Relaxed structures from a DFT study of AlMe2Cl adsorbed on fluorinated rutile SnO2(110), with 4.7 terminal F and 4.7 bridging F per nm²

They can include metastable forms and reference structures, such as a clean host or a free molecule. Learned potentials proposed many of the starting structures, and made any amorphous part.

A slab (AlC2ClF24H6O84Sn48), relaxed in r2SCAN+rVV10 with the first 78 atoms held:
166
Lattice="11.7086 0 0 4.0184 10.9974 0 0 0 35" pbc="T T F"
F 2.622 1.834 5.001
F 5.241 3.667 5.001
F 7.865 5.499 5.001
F 10.487 7.33 5.001
F 13.108 9.16 5.001
F 4.019 10.996 5
F 7.162 0.92 5.77
F 9.783 2.751 5.77
F 12.404 4.586 5.769
F 3.317 6.419 5.77
F 5.939 8.251 5.77
F 8.559 10.085 5.769
Sn 11.705 0.003 6.897
Sn 2.618 1.837 6.897
Sn 5.239 3.67 6.898
Sn 7.86 5.502 6.898
Sn 10.481 7.336 6.897
Sn 13.102 9.168 6.897
O 9.626 0.186 7.003
O 4.697 1.655 7.011
O 12.247 2.019 7.004
O 7.318 3.487 7.01
O 3.159 3.853 7.006
O 9.939 5.321 7.011
O 5.781 5.686 7.006
O 12.559 7.154 7.012
O 8.402 7.519 7.005
O 3.473 8.987 7.01
O 11.023 9.352 7.005
O 6.094 10.82 7.011
Sn 5.851 0.004 7.1
Sn 8.472 1.837 7.101
Sn 11.093 3.67 7.098
Sn 13.714 5.503 7.1
Sn 4.627 7.336 7.1
Sn 7.248 9.169 7.099
O 7.161 0.921 8.353
O 9.782 2.755 8.352
O 12.402 4.587 8.352
O 3.316 6.42 8.352
O 5.937 8.254 8.352
O 8.558 10.087 8.352
O 11.704 0.006 8.982
O 2.617 1.838 8.983
O 5.239 3.671 8.984
O 7.86 5.503 8.984
O 10.481 7.336 8.983
O 13.102 9.17 8.983
Sn 1.308 0.92 10.277
Sn 3.929 2.753 10.277
Sn 6.55 4.586 10.278
Sn 9.171 6.419 10.278
Sn 11.792 8.252 10.277
Sn 14.413 10.085 10.277
O 9.217 0.771 10.363
Sn 7.162 0.921 10.416
O 5.106 1.071 10.364
O 11.839 2.604 10.364
Sn 9.783 2.753 10.415
O 7.727 2.903 10.363
O 2.751 4.437 10.364
Sn 12.404 4.586 10.414
O 10.348 4.736 10.364
O 5.373 6.27 10.362
Sn 3.317 6.42 10.415
O 12.969 6.569 10.362
O 7.994 8.103 10.363
Sn 5.938 8.252 10.415
O 3.882 8.402 10.363
O 10.614 9.936 10.362
Sn 8.559 10.085 10.415
O 6.503 10.235 10.362
O 11.706 0.004 11.594
O 2.618 1.837 11.595
O 5.239 3.671 11.595
O 7.86 5.504 11.595
O 10.482 7.336 11.595
O 13.102 9.169 11.594
O 7.15 0.917 12.453
O 9.79 2.762 12.452
O 12.414 4.596 12.465
O 3.317 6.421 12.47
O 5.937 8.254 12.47
O 8.546 10.08 12.467
Sn 11.703 0.005 13.631
Sn 2.617 1.839 13.632
Sn 5.237 3.672 13.629
Sn 7.86 5.506 13.63
Sn 10.481 7.338 13.633
Sn 13.102 9.17 13.632
O 9.645 0.159 13.699
O 4.673 1.687 13.717
Sn 8.47 1.839 13.723
O 12.269 1.989 13.715
O 7.296 3.52 13.708
O 3.182 3.82 13.723
O 9.918 5.354 13.716
O 5.806 5.651 13.727
O 12.536 7.189 13.729
O 8.426 7.487 13.724
O 3.447 9.023 13.725
O 11.044 9.32 13.715
O 6.069 10.855 13.731
Sn 11.104 3.679 13.754
Sn 13.718 5.507 13.789
Sn 4.626 7.338 13.783
Sn 7.244 9.168 13.791
Sn 9.857 10.995 13.757
O 7.17 0.924 15.053
O 9.777 2.748 15.051
O 12.393 4.578 15.103
O 3.316 6.42 15.101
O 5.937 8.253 15.101
O 8.57 10.093 15.107
O 11.674 0.032 15.723
O 2.615 1.845 15.726
O 5.251 3.651 15.72
O 7.878 5.485 15.721
O 10.478 7.34 15.728
O 13.085 9.203 15.726
Sn 1.305 0.917 16.959
Sn 3.926 2.762 16.971
Sn 6.539 4.603 16.953
Sn 9.165 6.426 16.974
Sn 11.795 8.253 16.969
Sn 14.416 10.078 16.982
Sn 7.156 0.925 17.079
O 5.114 1.118 17.146
Sn 9.781 2.76 17.076
O 7.71 2.929 17.124
O 2.767 4.404 17.102
O 5.392 6.244 17.089
O 12.94 6.596 17.099
O 8.017 8.076 17.106
O 3.857 8.435 17.089
O 6.484 10.273 17.09
O 9.228 0.757 17.159
O 11.823 2.564 17.157
Sn 12.406 4.591 17.178
O 10.304 4.744 17.152
Sn 3.315 6.424 17.179
Sn 5.934 8.257 17.179
O 10.657 9.937 17.157
Sn 8.553 10.086 17.185
F 0.006 0.008 18.316
F 2.611 1.84 18.315
F 5.256 3.671 18.317
F 7.855 5.486 18.318
F 10.48 7.338 18.316
F 13.099 9.163 18.316
F 12.359 4.536 19.095
F 3.309 6.404 19.085
F 5.94 8.271 19.085
F 8.591 10.141 19.095
F 7.322 1.101 19.153
F 9.567 2.667 19.151
Al 8.517 1.778 20.299
H 12.51 2.732 20.45
Cl 9.684 0.123 20.893
H 1.283 0.976 20.938
H 7.108 3.786 20.928
C 0.738 1.89 21.128
C 7.666 3.026 21.483
H 11.855 1.968 22.027
H 6.958 2.527 22.149
H 8.39 3.551 22.111

A slab (AlC2ClF24H6O84Sn48), relaxed in r2SCAN+rVV10 with the first 78 atoms held:
166
Lattice="11.7086 0 0 4.0184 10.9974 0 0 0 35" pbc="T T F"
F 2.622 1.834 5.001
F 5.241 3.667 5.001
F 7.865 5.499 5.001
F 10.487 7.33 5.001
F 13.108 9.16 5.001
F 4.019 10.996 5
F 7.162 0.92 5.77
F 9.783 2.751 5.77
F 12.404 4.586 5.769
F 3.317 6.419 5.77
F 5.939 8.251 5.77
F 8.559 10.085 5.769
Sn 11.705 0.003 6.897
Sn 2.618 1.837 6.897
Sn 5.239 3.67 6.898
Sn 7.86 5.502 6.898
Sn 10.481 7.336 6.897
Sn 13.102 9.168 6.897
O 9.626 0.186 7.003
O 4.697 1.655 7.011
O 12.247 2.019 7.004
O 7.318 3.487 7.01
O 3.159 3.853 7.006
O 9.939 5.321 7.011
O 5.781 5.686 7.006
O 12.559 7.154 7.012
O 8.402 7.519 7.005
O 3.473 8.987 7.01
O 11.023 9.352 7.005
O 6.094 10.82 7.011
Sn 5.851 0.004 7.1
Sn 8.472 1.837 7.101
Sn 11.093 3.67 7.098
Sn 13.714 5.503 7.1
Sn 4.627 7.336 7.1
Sn 7.248 9.169 7.099
O 7.161 0.921 8.353
O 9.782 2.755 8.352
O 12.402 4.587 8.352
O 3.316 6.42 8.352
O 5.937 8.254 8.352
O 8.558 10.087 8.352
O 11.704 0.006 8.982
O 2.617 1.838 8.983
O 5.239 3.671 8.984
O 7.86 5.503 8.984
O 10.481 7.336 8.983
O 13.102 9.17 8.983
Sn 1.308 0.92 10.277
Sn 3.929 2.753 10.277
Sn 6.55 4.586 10.278
Sn 9.171 6.419 10.278
Sn 11.792 8.252 10.277
Sn 14.413 10.085 10.277
O 9.217 0.771 10.363
Sn 7.162 0.921 10.416
O 5.106 1.071 10.364
O 11.839 2.604 10.364
Sn 9.783 2.753 10.415
O 7.727 2.903 10.363
O 2.751 4.437 10.364
Sn 12.404 4.586 10.414
O 10.348 4.736 10.364
O 5.373 6.27 10.362
Sn 3.317 6.42 10.415
O 12.969 6.569 10.362
O 7.994 8.103 10.363
Sn 5.938 8.252 10.415
O 3.882 8.402 10.363
O 10.614 9.936 10.362
Sn 8.559 10.085 10.415
O 6.503 10.235 10.362
O 11.706 0.004 11.594
O 2.618 1.837 11.595
O 5.239 3.671 11.595
O 7.86 5.504 11.595
O 10.482 7.336 11.595
O 13.102 9.169 11.594
O 7.154 0.913 12.452
O 9.793 2.759 12.452
O 12.415 4.594 12.466
O 3.316 6.42 12.47
O 5.937 8.252 12.469
O 8.55 10.077 12.465
Sn 11.707 0.004 13.629
Sn 2.619 1.837 13.633
Sn 5.239 3.67 13.632
Sn 7.86 5.503 13.632
Sn 10.481 7.335 13.634
Sn 13.103 9.168 13.628
O 9.649 0.156 13.706
O 4.674 1.686 13.713
Sn 8.473 1.837 13.724
O 12.271 1.989 13.716
O 7.298 3.517 13.703
O 3.184 3.818 13.728
O 9.918 5.353 13.714
O 5.806 5.65 13.726
O 12.536 7.187 13.725
O 8.427 7.485 13.727
O 3.449 9.022 13.726
O 11.045 9.319 13.716
O 6.072 10.853 13.723
Sn 11.105 3.679 13.756
Sn 13.718 5.505 13.791
Sn 4.627 7.335 13.781
Sn 7.245 9.166 13.787
Sn 9.859 10.994 13.755
O 7.167 0.927 15.052
O 9.776 2.751 15.052
O 12.391 4.58 15.106
O 3.317 6.42 15.1
O 5.938 8.254 15.098
O 8.569 10.094 15.103
O 11.695 0.027 15.72
O 2.621 1.832 15.729
O 5.26 3.642 15.723
O 7.876 5.475 15.724
O 10.481 7.335 15.729
O 13.088 9.19 15.719
Sn 1.309 0.916 16.973
Sn 3.927 2.758 16.971
Sn 6.541 4.592 16.971
Sn 9.165 6.421 16.973
Sn 11.8 8.25 16.968
Sn 14.424 10.073 16.953
O 9.235 0.748 17.122
Sn 7.163 0.917 17.079
O 11.829 2.561 17.148
Sn 9.786 2.752 17.078
O 7.715 2.918 17.148
O 2.767 4.402 17.097
O 5.394 6.24 17.086
O 12.946 6.599 17.099
O 8.021 8.077 17.103
O 3.864 8.432 17.089
O 10.659 9.931 17.148
O 6.485 10.268 17.108
O 5.118 1.111 17.158
Sn 12.407 4.59 17.185
O 10.302 4.738 17.155
Sn 3.319 6.418 17.179
Sn 5.937 8.25 17.173
Sn 8.556 10.085 17.177
F 11.688 0.006 18.318
F 2.617 1.836 18.317
F 5.234 3.67 18.314
F 7.852 5.499 18.317
F 10.489 7.342 18.319
F 13.108 9.189 18.316
F 7.38 1.018 19.149
F 9.62 2.583 19.147
F 12.345 4.561 19.095
F 3.314 6.421 19.085
F 5.958 8.25 19.085
F 8.616 10.1 19.095
Al 8.444 1.883 20.306
H 8.523 8.196 20.344
C 8.409 7.157 20.622
H 9.274 6.532 20.793
H 7.419 6.747 20.752
H 13.867 10.841 20.862
Cl 7.304 3.529 20.959
C 9.329 0.613 21.441
H 8.622 0.102 22.098
H 10.073 1.097 22.077
